Relaxed surfaces of KBeAlTe3 (C2/c)

Miller indices refer to the conventional cell with roughly a = 11.5 Å, b = 11.5 Å, c = 22.3 Å, beta = 97.4°. A slab's termination, or an adsorbate's site, needn't be the most stable one. Unless it was free, the lattice is the bulk crystal's, which may come from another functional.

A (001) slab (8 Al, 8 Be, 8 K and 24 Te atoms), relaxed in r2SCAN+rVV10:
48
Lattice="8.2085 0 0 -0.0001 8.2085 0 0 0 35.3696" pbc="T T F"
Te 0 7.167 7.732
Te 4.103 7.168 7.732
K 0 3.092 8.783
K 4.103 3.089 8.784
Al 2.051 7.177 9.337
Al 6.156 7.177 9.33
Te 2.051 1.104 10.84
Te 6.156 1.099 10.846
Te 2.052 5.051 10.851
Te 6.156 5.055 10.857
Be 0.016 1.009 12.23
Be 4.087 1.008 12.229
Be 0.016 5.147 12.237
Be 4.087 5.147 12.238
Te 4.201 3.076 13.616
Te 8.11 3.076 13.616
Te 4.207 7.184 13.625
Te 8.105 7.184 13.626
Al 2.052 3.077 15.071
Al 2.052 7.184 15.067
K 6.156 1.027 15.832
K 6.154 5.13 15.831
Te 2.05 1.026 16.681
Te 2.055 5.13 16.678
Te 6.154 3.078 18.692
Te 6.159 7.182 18.689
K 2.054 3.079 19.539
K 2.052 7.182 19.537
Al 6.157 1.025 20.303
Al 6.157 5.132 20.299
Te 0.104 1.025 21.744
Te 4.002 1.024 21.745
Te 0.098 5.132 21.753
Te 4.007 5.133 21.754
Be 4.121 3.061 23.132
Be 8.193 3.061 23.132
Be 4.121 7.2 23.14
Be 8.193 7.2 23.139
Te 2.053 3.153 24.512
Te 6.157 3.158 24.518
Te 2.052 7.109 24.523
Te 6.158 7.105 24.53
Al 2.053 1.031 26.04
Al 6.157 1.031 26.033
K 0 5.116 26.587
K 4.105 5.12 26.585
Te 0 1.042 27.638
Te 4.106 1.04 27.638
